Relaxed structures: Fd-3m YPt2(110) on Pm-3m Ba3SnO(110)

1 cell of YPt2(110) on 1 of Ba3SnO(110), with [1-10] along [001]; the film is strained by +0.8% and +0.8% in the plane and −0.3% along its normal. The learned potential PET-MAD placed the film on the substrate, for up to three pairs of terminations. DFT then relaxed up to 6 Å on each side of the interface, with the rest of the substrate held and the rest of the film rigid, and the same atoms of each slab alone.

The interface (9 Ba, 3 O, 20 Pt, 3 Sn and 10 Y atoms), relaxed in r2SCAN+rVV10:
45
Lattice="5.4378 0 0 0 7.6901 0 0 0 38.4" pbc="T T F"
Ba 2.715 6.254 6.858
Ba 5.433 3.695 8.207
O 2.717 4.202 8.304
Sn 5.436 7.58 8.523
Ba 2.719 1.771 10.074
Ba 2.719 5.558 10.49
Ba 0 0 12.198
O 2.719 0 12.198
Sn 0 3.845 12.198
Ba 2.719 5.579 14.019
Ba 2.714 1.872 14.287
O 2.726 3.921 15.909
Sn 5.431 7.524 15.895
Ba 5.426 3.582 16.552
Ba 2.71 5.875 17.552
Pt 5.428 1.069 18.21
Y 2.708 1.433 19.601
Pt 1.337 4.123 20.01
Pt 4.077 4.123 20.01
Y 5.426 6.877 20.043
Pt 5.426 2.014 20.894
Pt 2.706 6.247 20.882
Pt 1.352 0.26 22.485
Pt 4.06 0.261 22.482
Y 2.706 3.096 22.463
Y 5.425 4.992 22.563
Pt 5.423 2.242 23.654
Pt 2.71 5.978 23.709
Y 2.706 1.208 25.077
Pt 1.349 4.097 25.07
Pt 4.067 4.099 25.079
Y 5.428 6.989 25.078
Pt 5.427 2.158 26.363
Pt 2.703 5.956 26.494
Pt 1.349 0.245 27.69
Pt 4.064 0.243 27.685
Y 2.71 3.135 27.668
Y 5.427 5.068 27.68
Pt 5.425 2.16 29
Pt 2.706 6.359 29.42
Pt 1.365 4.16 30.086
Pt 4.056 4.165 30.089
Y 2.707 1.418 30.54
Y 5.426 6.903 30.459
Pt 5.424 1.726 31.55

The slab of Pm-3m Ba3SnO(110) alone (9 Ba, 3 O and 3 Sn atoms), relaxed in r2SCAN+rVV10:
15
Lattice="5.4378 0 0 0 7.6901 0 0 0 24" pbc="T T F"
Ba 2.715 6.254 6.636
Ba 5.433 3.695 7.985
O 2.717 4.202 8.082
Sn 5.436 7.58 8.302
Ba 2.719 1.771 9.853
Ba 2.719 5.558 10.268
Ba 0 0 11.976
O 2.719 0 11.976
Sn 0 3.845 11.976
Ba 2.718 5.616 13.786
Ba 2.719 1.805 13.978
Sn 0.002 7.577 15.652
Ba 5.429 3.67 15.925
O 2.739 4.229 15.904
Ba 2.723 6.28 17.378

The strained slab of Fd-3m YPt2(110) alone (20 Pt and 10 Y atoms), relaxed in r2SCAN+rVV10:
30
Lattice="5.4378 0 0 0 7.6901 0 0 0 26.88" pbc="T T F"
Pt 5.428 1.739 6.982
Y 2.709 1.394 8.061
Y 5.428 6.925 8.138
Pt 1.364 4.165 8.444
Pt 4.054 4.171 8.443
Pt 2.706 6.346 9.13
Pt 5.422 2.166 9.526
Pt 4.082 0.226 10.844
Pt 1.371 0.258 10.846
Y 2.712 3.13 10.873
Y 5.431 5.055 10.88
Pt 5.421 2.163 12.146
Pt 2.708 5.968 12.086
Y 2.706 1.194 13.484
Pt 1.349 4.083 13.477
Pt 4.068 4.085 13.486
Y 5.429 6.974 13.484
Pt 5.428 2.144 14.769
Pt 2.703 5.942 14.9
Pt 1.349 0.23 16.096
Pt 4.064 0.229 16.092
Y 2.71 3.121 16.075
Y 5.428 5.054 16.087
Pt 5.425 2.146 17.406
Pt 2.706 6.345 17.827
Pt 1.365 4.146 18.493
Pt 4.057 4.151 18.495
Y 2.708 1.404 18.946
Y 5.426 6.888 18.866
Pt 5.424 1.712 19.957

The interface (9 Ba, 3 O, 20 Pt, 3 Sn and 10 Y atoms), relaxed in r2SCAN+rVV10:
45
Lattice="5.4378 0 0 0 7.6901 0 0 0 38.4" pbc="T T F"
Ba 2.715 6.254 7.361
Ba 5.433 3.695 8.71
O 2.717 4.202 8.806
Sn 5.436 7.58 9.026
Ba 2.719 1.771 10.577
Ba 2.719 5.558 10.993
Ba 0 0 12.701
O 2.719 0 12.701
Sn 0 3.845 12.701
Ba 2.735 5.442 14.369
Ba 2.753 1.674 15.011
O 2.66 3.862 16.213
Ba 0.098 3.618 17.039
Sn 5.325 0.191 17.134
Ba 2.897 5.596 17.957
Pt 3.588 1.611 19.003
Pt 0.366 6.236 19.202
Y 0.687 1.333 20.188
Pt 1.887 3.976 20.492
Pt 4.595 4.09 20.519
Y 3.432 7.026 20.79
Pt 3.325 2.104 21.74
Pt 0.667 5.939 21.82
Y 0.648 2.999 23.095
Pt 2.033 0.152 23.191
Pt 4.781 0.234 23.158
Y 3.363 4.921 23.221
Pt 3.349 2.104 24.483
Pt 0.636 5.957 24.483
Y 0.632 1.141 25.826
Pt 1.994 4.032 25.828
Pt 4.713 4.029 25.819
Y 3.355 6.921 25.826
Pt 3.354 2.122 27.19
Pt 0.628 5.94 27.19
Y 0.645 3.094 28.346
Y 3.364 4.965 28.346
Pt 2.003 0.175 28.444
Pt 4.722 0.198 28.449
Pt 3.346 1.837 30.117
Pt 0.627 6.23 30.121
Pt 2.001 4.041 30.712
Pt 4.721 4.021 30.711
Y 0.637 1.283 31.032
Y 3.353 6.782 31.03

The strained slab of Fd-3m YPt2(110) alone (20 Pt and 10 Y atoms), relaxed in r2SCAN+rVV10:
30
Lattice="5.4378 0 0 0 7.6901 0 0 0 25.6" pbc="T T F"
Pt 3.353 1.72 6.925
Pt 0.635 6.325 6.928
Y 0.624 1.257 7.942
Y 3.342 6.789 7.952
Pt 1.97 4.018 8.194
Pt 4.688 4.021 8.192
Pt 3.329 2.123 9.48
Pt 0.607 5.913 9.482
Pt 2.078 0.098 10.775
Pt 4.797 0.247 10.779
Y 0.647 3.051 10.786
Y 3.366 4.984 10.787
Pt 3.333 2.091 12.118
Pt 0.62 5.944 12.118
Y 0.616 1.127 13.46
Pt 1.978 4.018 13.462
Pt 4.697 4.016 13.454
Y 3.339 6.908 13.461
Pt 3.337 2.109 14.825
Pt 0.612 5.927 14.825
Y 0.629 3.081 15.981
Y 3.348 4.952 15.981
Pt 1.987 0.162 16.079
Pt 4.705 0.185 16.084
Pt 3.329 1.824 17.752
Pt 0.611 6.217 17.756
Pt 1.984 4.028 18.346
Pt 4.705 4.008 18.346
Y 0.62 1.27 18.667
Y 3.337 6.768 18.665

The interface (9 Ba, 3 O, 20 Pt, 3 Sn and 10 Y atoms), relaxed in r2SCAN+rVV10:
45
Lattice="5.4378 0 0 0 7.6901 0 0 0 38.4" pbc="T T F"
Ba 2.715 6.254 7.045
Ba 5.433 3.695 8.394
O 2.717 4.202 8.491
Sn 5.436 7.58 8.71
Ba 2.719 1.771 10.261
Ba 2.719 5.558 10.677
Ba 0 0 12.385
O 2.719 0 12.385
Sn 0 3.845 12.385
Ba 2.709 5.517 14.145
Ba 2.733 1.854 14.483
O 2.708 3.891 16.085
Sn 0.017 0.074 16.26
Ba 0.02 3.563 16.819
Ba 2.738 6.077 17.47
Y 0.02 7.623 19.541
Y 2.739 2.079 19.611
Pt 1.372 4.847 19.934
Pt 4.119 4.861 19.934
Pt 0.015 2.669 20.508
Pt 2.734 7.047 20.678
Pt 1.409 1.124 22.227
Pt 4.126 1.075 22.229
Y 2.75 3.971 22.326
Y 0.032 5.932 22.32
Pt 0.015 3.057 23.455
Pt 2.736 6.849 23.5
Pt 1.378 4.939 24.848
Y 0.02 0.141 24.855
Y 2.735 2.05 24.855
Pt 4.097 4.941 24.857
Pt 0.02 3.022 26.202
Pt 2.733 6.859 26.202
Pt 1.38 1.098 27.518
Pt 4.1 1.093 27.512
Y 2.738 3.963 27.538
Y 0.018 5.918 27.538
Pt 0.017 3.02 28.824
Pt 2.738 6.859 28.822
Pt 1.374 4.945 30.095
Pt 4.092 4.939 30.098
Y 0.014 0.004 30.473
Y 2.733 2.198 30.478
Pt 0.011 2.661 31.389
Pt 2.73 7.235 31.383

The strained slab of Fd-3m YPt2(110) alone (20 Pt and 10 Y atoms), relaxed in r2SCAN+rVV10:
30
Lattice="5.4378 0 0 0 7.6901 0 0 0 25.6" pbc="T T F"
Y 2.759 2.195 6.974
Y 0.04 7.679 6.974
Pt 1.401 4.917 7.194
Pt 4.12 4.958 7.195
Pt 0.011 2.772 7.903
Pt 2.729 7.102 7.903
Pt 4.268 0.957 9.518
Pt 1.549 1.226 9.52
Y 2.781 4.023 9.606
Y 0.062 5.851 9.606
Pt 0.004 3.029 10.764
Pt 2.729 6.844 10.764
Y 0.025 0.137 12.144
Y 2.74 2.047 12.144
Pt 1.383 4.935 12.137
Pt 4.101 4.938 12.146
Pt 0.025 3.018 13.491
Pt 2.738 6.855 13.491
Pt 1.385 1.094 14.807
Pt 4.105 1.09 14.801
Y 2.742 3.959 14.827
Y 0.023 5.914 14.827
Pt 0.022 3.017 16.113
Pt 2.743 6.855 16.111
Pt 1.379 4.941 17.384
Pt 4.097 4.936 17.387
Y 0.019 0 17.761
Y 2.738 2.194 17.766
Pt 0.016 2.658 18.677
Pt 2.735 7.231 18.672
